Relaxed structures from a DFT study of interstitial O near the interface of HfO2/SiO2 on Si(110)

They can include metastable forms and reference structures, such as a clean host or a free molecule. Learned potentials proposed many of the starting structures, and made any amorphous part.

A periodic cell (H8Hf68O261Si244, charge -2), relaxed in HSE06:
581
Lattice="10.8885 11.549 0 -10.8885 11.549 0 -0.6497 0.8591 35.8661" pbc="T T T"
Si 2.4 5.879 0.196
Si -8.304 9.91 0.174
Si 2.394 17.443 0.165
Si -2.86 6.011 0.328
Si 1.172 7.935 0.334
Si -4.162 7.992 0.272
Si 6.721 7.997 0.283
Si 2.551 9.884 0.258
Si -2.987 10.065 0.344
Si 7.904 10.066 0.343
Si -2.857 17.574 0.337
Si 1.183 19.511 0.291
Si -4.106 15.543 0.433
Si 6.766 15.532 0.385
Si 6.498 11.959 0.525
Si -2.762 13.621 0.538
Si 8.114 13.618 0.529
Si -8.301 13.719 0.513
Si 2.583 13.715 0.484
Si 1.111 15.526 0.549
Si 1.108 3.972 0.571
Si -9.635 11.795 0.567
Si 1.237 11.796 0.572
Si -4.379 11.965 0.558
Si 3.931 5.983 2.103
Si 3.924 17.537 2.082
Si -5.579 7.928 2.186
Si 5.309 7.928 2.2
Si -6.999 9.82 2.195
Si 3.887 9.817 2.238
Si -1.55 6.003 2.315
Si -0.164 7.939 2.302
Si -1.555 9.876 2.275
Si -5.529 15.64 2.331
Si 5.346 15.637 2.293
Si -1.53 17.562 2.309
Si -0.145 19.502 2.28
Si -1.556 21.425 2.275
Si -1.441 2.112 2.43
Si -5.704 11.771 2.425
Si 5.181 11.774 2.406
Si -6.948 13.748 2.413
Si -1.431 13.667 2.437
Si 3.929 13.745 2.392
Si -0.108 0.185 2.457
Si -0.198 4.078 2.47
Si -0.109 11.736 2.469
Si -0.183 15.631 2.462
Si 2.593 6.004 4.127
Si 2.596 17.557 4.115
Si -2.886 6.015 4.234
Si -4.272 7.913 4.168
Si 1.192 7.908 4.223
Si 6.621 7.911 4.175
Si -8.308 9.813 4.185
Si -2.89 9.825 4.216
Si 2.573 9.809 4.213
Si 7.998 9.826 4.216
Si 6.641 11.75 4.245
Si 6.66 15.636 4.238
Si -2.87 17.569 4.233
Si 1.197 19.464 4.211
Si 1.21 4.105 4.322
Si -9.636 11.747 4.313
Si 1.253 11.747 4.322
Si -4.242 11.751 4.258
Si -8.345 13.722 4.289
Si -2.896 13.685 4.268
Si 2.544 13.722 4.28
Si 7.986 13.683 4.261
Si -4.215 15.642 4.265
Si 1.216 15.657 4.318
Si 3.917 5.99 6.104
Si -5.608 7.906 6.1
Si 5.283 7.902 6.106
Si -6.95 9.829 6.122
Si -1.528 9.821 6.149
Si 3.939 9.824 6.138
Si 5.286 15.624 6.141
Si 3.917 17.542 6.094
Si -1.528 21.372 6.148
Si -0.166 0.204 6.164
Si -1.521 2.14 6.18
Si -0.166 4.079 6.228
Si -1.529 6 6.153
Si -0.148 7.905 6.159
Si -5.604 11.762 6.159
Si -0.166 11.752 6.17
Si 5.282 11.759 6.152
Si -6.95 13.698 6.171
Si -1.517 13.69 6.186
Si 3.937 13.696 6.162
Si -5.598 15.624 6.158
Si -0.162 15.63 6.226
Si -1.521 17.553 6.155
Si -0.142 19.459 6.152
Si -2.902 5.993 8.049
Si -4.279 7.9 8.03
Si 6.611 7.896 8.035
Si -9.661 11.753 8.031
Si 1.228 11.751 8.036
Si 1.209 4.058 8.145
Si 2.579 5.972 8.07
Si 1.231 7.911 8.065
Si -8.302 9.835 8.06
Si -2.913 9.818 8.066
Si 2.586 9.831 8.072
Si 7.976 9.816 8.066
Si -4.254 11.762 8.075
Si 6.633 11.76 8.068
Si -8.313 13.689 8.083
Si -2.884 13.688 8.113
Si 2.574 13.688 8.075
Si 7.999 13.687 8.104
Si -4.248 15.609 8.078
Si 1.212 15.609 8.144
Si 6.637 15.609 8.064
Si -2.897 17.542 8.053
Si 2.58 17.524 8.063
Si 1.233 19.465 8.062
Si -1.474 6.003 9.904
Si -5.643 7.894 9.948
Si -0.189 11.731 9.871
Si -1.47 17.552 9.91
Si -0.192 23.281 9.865
Si -1.486 2.126 10.01
Si 3.914 5.933 10.033
Si -0.138 7.923 9.966
Si 5.245 7.888 9.953
Si -6.979 9.833 10.026
Si -1.537 9.821 9.974
Si 3.91 9.828 10.035
Si -5.619 11.758 9.985
Si 5.265 11.755 9.979
Si -6.997 13.689 10.031
Si -1.48 13.676 10.019
Si 3.892 13.689 10.019
Si -5.581 15.579 10.015
Si 5.304 15.581 10.001
Si 3.915 17.487 10.026
Si -0.136 19.474 9.967
Si -1.538 21.37 9.976
Si -0.164 4.075 10.07
Si -0.159 15.626 10.072
Si -2.81 6.001 11.783
Si -4.187 7.884 11.771
Si 6.7 7.877 11.775
Si -9.774 11.728 11.751
Si 1.125 11.726 11.752
Si 2.363 13.716 11.839
Si -4.027 15.571 11.804
Si 6.854 15.571 11.792
Si -2.8 17.55 11.795
Si 1.241 7.865 11.87
Si -2.853 9.826 11.937
Si 8.026 9.823 11.935
Si -4.218 11.77 11.857
Si 6.663 11.768 11.854
Si -8.53 13.715 11.851
Si 1.241 19.419 11.876
Si 2.537 5.936 11.981
Si -8.37 9.845 11.961
Si 2.523 9.839 11.973
Si -2.776 13.605 11.983
Si 8.103 13.604 11.969
Si 2.542 17.492 11.977
Si 1.02 4.067 12.124
Si 1.03 15.619 12.124
Si -5.519 15.652 13.517
Si 5.368 15.652 13.51
Si -5.738 11.987 13.604
Si 5.146 11.981 13.606
Si -7.054 13.895 13.587
Si 3.835 13.892 13.578
Si -5.506 8.011 13.668
Si 5.382 7.998 13.674
Si -6.793 9.925 13.736
Si -0.122 11.699 13.703
Si -0.146 23.239 13.695
Si -1.624 5.982 13.784
Si 4.065 6.003 13.786
Si -0.088 7.762 13.769
Si -1.397 9.676 13.839
Si 4.1 9.915 13.751
Si -1.608 17.535 13.797
Si 4.072 17.558 13.782
Si -0.084 19.325 13.782
Si -1.418 21.219 13.842
Si -1.678 1.88 14.098
Si -0.466 3.978 14.135
Si -1.656 13.435 14.11
Si -0.448 15.532 14.143
O -9.669 11.818 14.656
O 1.245 11.842 14.665
H -2.614 6.2 14.873
O -4.533 8.333 14.945
H -5.029 12.249 14.857
H 5.856 12.248 14.857
H -2.596 17.742 14.89
O 6.353 8.3 14.955
O -7.596 14.337 15.109
O 3.283 14.339 15.095
O 0.822 7.748 15.165
O -5.259 15.509 15.179
O 5.623 15.507 15.174
O 0.818 19.348 15.182
O 3.507 5.474 15.271
O -2.14 9.308 15.266
O 3.505 17.027 15.263
O -2.151 20.845 15.273
O -7.04 9.7 15.354
O 3.864 9.683 15.371
O -2.617 13.012 15.4
O 8.223 12.997 15.364
O 0.216 4.22 15.636
O 0.23 15.772 15.647
Si -6.78 15.583 15.837
Si 4.1 15.583 15.825
Si -3.619 9.226 15.93
Si 7.262 9.193 15.947
O -4.026 10.794 16.07
O 6.838 10.759 16.085
Si -9.654 11.516 16.235
Si 1.258 11.489 16.233
O 0.439 10.101 16.324
O 0.407 21.685 16.389
Si 0.916 8.573 16.543
Si -3.241 12.112 16.629
Si 7.605 12.106 16.603
Si 0.903 20.155 16.573
Si -7.457 9.896 16.884
Si 3.439 9.85 16.903
O -8.208 11.332 16.91
O 2.691 11.291 16.936
O 0.499 12.638 17.006
O -10.388 12.701 16.974
Si -0.185 4.481 17.174
O 2.41 8.616 17.152
Si -0.157 16.017 17.191
O 2.407 20.213 17.163
O -1.542 5.362 17.306
O -3.721 8.509 17.348
O 7.168 8.456 17.357
O -6.836 15.472 17.416
O 4.031 15.464 17.404
O -1.519 16.884 17.356
O 6.521 12.945 17.485
O -4.314 12.954 17.52
O -2.084 11.601 17.634
O 8.786 11.63 17.596
O -0.06 8.003 17.66
O -0.059 19.543 17.682
O -0.523 3.138 17.992
O 0.992 5.235 17.978
O -0.481 14.663 17.997
O 1.026 16.776 17.986
O 4.507 9.831 18.108
O -6.367 9.913 18.072
Si 0.457 1.926 18.371
Si 0.473 13.436 18.388
O -3.875 5.904 18.594
Si -2.288 5.76 18.664
Si -2.262 17.259 18.724
O -3.848 17.404 18.654
O 1.928 13.827 18.977
O -8.984 13.885 18.969
O -1.928 7.329 19.11
Si -4.347 13.332 19.107
Si 6.505 13.343 19.069
Hf -4.062 7.937 19.187
Si -0.422 7.975 19.214
O -1.913 18.838 19.161
Hf -4.045 19.445 19.209
Si -0.423 19.523 19.24
O 7.284 14.715 19.282
Hf 3.639 15.246 19.328
Hf -7.236 15.274 19.345
O -3.574 14.701 19.355
Hf -1.764 11.093 19.51
Hf 9.106 11.107 19.462
O -0.114 0.991 19.594
Si 1.2 5.495 19.589
O -6.148 7.884 19.615
Si -6.663 9.467 19.63
O -0.112 12.532 19.63
Si 1.224 17.06 19.593
O 4.799 7.851 19.727
Si 4.233 9.41 19.681
O -5.867 13.58 19.706
O 4.998 13.594 19.705
O 2.782 5.509 19.803
O 7.714 9.608 19.849
O 2.809 17.103 19.805
O -3.158 9.595 19.897
O 7.253 12.153 19.919
O -0.52 20.975 19.939
O -1.937 5.004 20.045
O 0.553 6.947 19.967
O -0.507 9.404 19.959
O -3.612 12.138 19.971
O 0.57 18.5 19.983
O -8.154 9.783 20.084
O -1.89 16.489 20.094
O 2.741 9.722 20.151
O 4.997 16.335 20.448
O 0.502 4.354 20.477
O 0.572 15.868 20.452
O -5.881 16.301 20.555
Hf -3.92 4.55 20.675
O -5.617 10.072 20.699
O 5.243 10.117 20.716
Hf -3.892 16.067 20.769
O -4.22 6.727 20.984
Hf -9.299 12.999 21.04
O -4.16 18.225 21.042
Hf 1.611 12.984 21.059
O -7.899 14.471 21.091
O 2.998 14.48 21.1
Hf 4.441 18.181 21.381
O -1.842 11.222 21.536
O 9.024 11.308 21.484
Hf 4.543 6.589 21.603
Hf -3.962 10.727 21.628
Hf 6.912 10.77 21.586
O -7.734 11.989 21.691
O 3.178 12.008 21.743
Hf -0.818 4.827 21.931
O -10.2 11.172 21.94
Hf -6.28 13.594 21.888
Hf -0.786 16.093 21.931
O 0.741 11.176 21.988
Hf 4.588 13.63 21.957
O 6.366 14.611 22.002
O 3.027 19.491 21.972
O -1.389 7.339 22.092
O 3.149 7.927 22.076
Hf -8.449 9.983 22.096
O -4.48 14.574 22.085
O -1.318 19.059 22.101
Hf 2.513 9.968 22.159
Hf -0.9 21.029 22.235
Hf -0.879 9.358 22.254
O -2.903 5.026 22.484
O -2.755 16.57 22.522
O -3.088 9.173 22.636
O -5.257 11.973 22.585
O 5.656 12.005 22.608
O -3.111 20.768 22.554
O -1.407 3.024 22.723
O -1.449 14.342 22.72
O 3.367 17.109 22.746
O 0.997 2.101 22.8
Hf -3.223 7.091 22.831
O 1.025 13.702 22.8
Hf -3.104 18.673 22.817
O 0.974 8.726 22.905
O 0.586 5.583 22.962
O 3.52 5.565 23.047
O 0.484 17.068 22.966
O 0.926 20.341 22.964
O -5.338 7.405 23.061
O 5.674 7.413 23.146
Hf 10.067 12.491 23.196
Hf -0.707 12.358 23.261
Hf 1.735 18.514 23.423
Hf 1.878 6.954 23.54
O -7.129 14.197 23.646
O -7.18 10.015 23.702
O 3.855 10.073 23.718
O 8.174 12.646 23.732
O 3.759 14.434 23.682
Hf 7.566 14.562 23.705
Hf -3.304 14.374 23.817
O -1.037 10.429 23.888
O -2.635 12.413 23.877
O -1.173 22.098 23.878
O -4.869 16.171 24.45
O 5.964 16.254 24.41
Hf -6.068 11.73 24.53
Hf 3.998 16.397 24.49
Hf -6.064 8.522 24.579
O -4.733 10.16 24.584
Hf 5.028 11.699 24.582
O -2.563 6.587 24.725
Hf 4.895 8.508 24.654
O 6.339 10.156 24.654
Hf -9.076 13.809 24.739
Hf 1.954 13.827 24.726
Hf -6.808 15.97 24.739
O -4.764 13.305 24.817
O 6.046 13.467 24.788
O -2.56 18.322 24.767
O 3.29 18.625 24.791
O 0.063 1.197 24.992
O 3.244 7.475 24.961
O 0.296 12.651 24.988
O 1.966 4.283 25.183
O -7.944 12.233 25.224
O 2.094 15.813 25.238
O 3.193 12.325 25.274
O 0.658 18.325 25.346
O 0.648 6.803 25.367
Hf -2.691 10.579 25.371
Hf 8.271 10.468 25.46
O -2.941 3.541 25.634
O -2.917 15.082 25.638
O -5.046 7.115 25.943
O -1.5 9.069 25.898
Hf -3.789 5.437 26.016
Hf -3.727 16.959 26.02
O -5.043 18.613 26.017
O -1.093 20.794 26.008
Hf -1.15 7.261 26.126
Hf -1.088 18.899 26.128
O -6.773 14.514 26.307
O -1.8 11.919 26.397
O 8.758 12.05 26.437
O -6.491 9.209 26.529
O 3.803 5.486 26.604
O 4.538 9.275 26.619
O -5.828 11.881 26.593
O 3.914 16.941 26.614
O 5.349 11.811 26.654
Hf 6.514 13.853 26.734
Hf 1.691 5.635 26.755
Hf -4.72 13.869 26.79
Hf 1.763 17.216 26.773
O -9.443 13.628 26.863
O 1.657 13.604 26.881
Hf -11.071 12.093 27.028
O 7.412 9.73 27.123
O -3.682 10.132 27.067
Hf -0.004 12.055 27.06
O 4.45 14.085 27.21
O -9.247 10.899 27.342
O -2.285 17.679 27.317
O -2.408 6.166 27.361
Hf -6.456 7.319 27.41
Hf 4.393 7.343 27.433
O 1.791 10.81 27.384
Hf 3.308 12.346 27.414
Hf -7.716 12.511 27.392
O -4.74 15.847 27.388
O 6.244 15.785 27.404
O 0.025 4.763 27.578
O 2.372 7.505 27.643
O 0.166 16.24 27.573
O 2.419 19.079 27.574
Hf -5.385 10.247 27.868
Hf 5.76 10.184 27.935
O -0.234 7.506 28.009
O -0.151 19.008 27.989
O -3.622 13.148 28.227
Hf 1.108 20.651 28.22
Hf 1.136 9.024 28.297
Hf -6.579 15.702 28.34
O -0.593 1.789 28.427
O 2.358 4.449 28.359
O -6.175 13.685 28.401
Hf 4.427 15.713 28.411
O 2.49 16.111 28.446
O -0.437 10.454 28.507
O -0.357 13.297 28.497
O -0.545 22.024 28.491
O 6.836 13.232 28.564
Hf 0.891 3.045 28.719
Hf 1.062 14.612 28.688
O -5.577 8.498 28.861
O 5.307 8.499 28.926
Hf -1.182 5.751 28.997
O -6.849 11.304 28.952
O 4.338 11.442 29.03
Hf -1.103 17.259 28.973
O -6.126 17.606 29.042
O 4.924 17.609 28.985
O -8.54 13.323 29.281
O 2.67 13.397 29.266
O 8.045 11.326 29.713
O -2.638 16.241 29.712
O -2.685 4.683 29.786
O -2.705 11.317 29.752
Si -3.447 12.748 29.767
Si -1.249 10.694 29.898
Si -1.371 22.232 29.872
Si 7.323 12.748 30.005
O 1.74 20.546 30.025
O 0.143 4.419 30.141
O 1.774 8.984 30.102
O 0.194 15.904 30.126
Hf -6.772 12.81 30.349
O 4.694 14.865 30.337
O -6.442 15.028 30.427
O -1.467 9.262 30.534
O -4.838 12.523 30.549
O -1.633 20.789 30.454
Hf 5.336 7.232 30.609
Hf -5.506 7.262 30.563
Hf 4.128 12.7 30.588
O -2.536 13.8 30.582
O -1.148 18.331 30.65
O -1.186 6.786 30.695
O 8.343 13.789 30.679
O -3.659 7.727 30.942
O -0.308 11.573 30.878
O -0.445 23.101 30.866
O 6.045 12.498 30.955
Si -2.747 15.334 31.032
O -3.673 19.141 30.956
Si -2.731 3.788 31.115
Si -2.098 7.979 31.242
Si -2.123 19.471 31.209
O -6.887 8.403 31.315
O 4.023 8.45 31.405
Si 2.417 20.122 31.442
Si 2.433 8.532 31.516
O 0.392 2.395 31.622
Si 0.028 3.974 31.709
O 0.455 13.942 31.73
Si 0.028 15.508 31.702
Si 5.197 15.638 31.72
Si -5.758 15.693 31.75
O 4.879 17.192 31.676
O -4.151 15.475 31.801
O -6.018 17.261 31.827
O 1.831 7.089 31.945
O 6.782 15.461 31.945
O 1.776 18.713 31.935
O -7.514 11.95 32.054
Si -11.079 12.509 32.118
O -1.53 15.678 32.088
O -1.514 4.147 32.151
O 3.319 11.82 32.152
Si -0.164 12.506 32.164
O -8.801 9.656 32.578
O 1.08 16.303 32.64
O 1.092 4.713 32.673
O 2.012 9.56 32.682
O -2.011 8.291 32.834
O 4.406 14.738 32.842
O -1.989 19.833 32.789
O -1.574 12.674 32.942
O 9.318 12.677 32.949
O -6.43 14.779 32.922
Si -8.508 11.174 33.047
O -9.958 11.894 33.085
Si 1.306 6.239 33.193
Si 2.31 11.068 33.159
O 0.902 11.851 33.179
Si 1.286 17.825 33.169
O -0.152 6.683 33.697
O -0.168 18.229 33.715
Si -1.319 7.685 34.127
Si -1.331 19.249 34.109
O 2.281 6.431 34.501
Si -1.927 12.725 34.505
Si 8.98 12.726 34.511
Si -6.527 14.686 34.514
Si 4.355 14.664 34.46
O 2.279 18.001 34.469
O -8.096 11.024 34.645
O 2.778 10.953 34.728
H -5.712 8.81 34.948
O -2.727 11.365 34.902
O 8.187 11.363 34.915
O -2.743 14.067 34.935
O 8.157 14.063 34.94
O -2.415 6.852 34.975
H 5.173 8.806 34.958
O -0.653 8.857 35.032
O 5.039 13.294 35.014
O -8.073 14.675 34.989
O 2.818 14.661 34.958
O 5.116 16.003 34.99
O -2.442 18.439 34.958
O -0.659 20.427 35.004
O -5.852 13.311 35.067
O -5.791 16.027 35.075
O -0.503 1.283 35.261
H -0.477 4.647 35.295
O -0.534 12.819 35.279
H -0.492 16.194 35.29
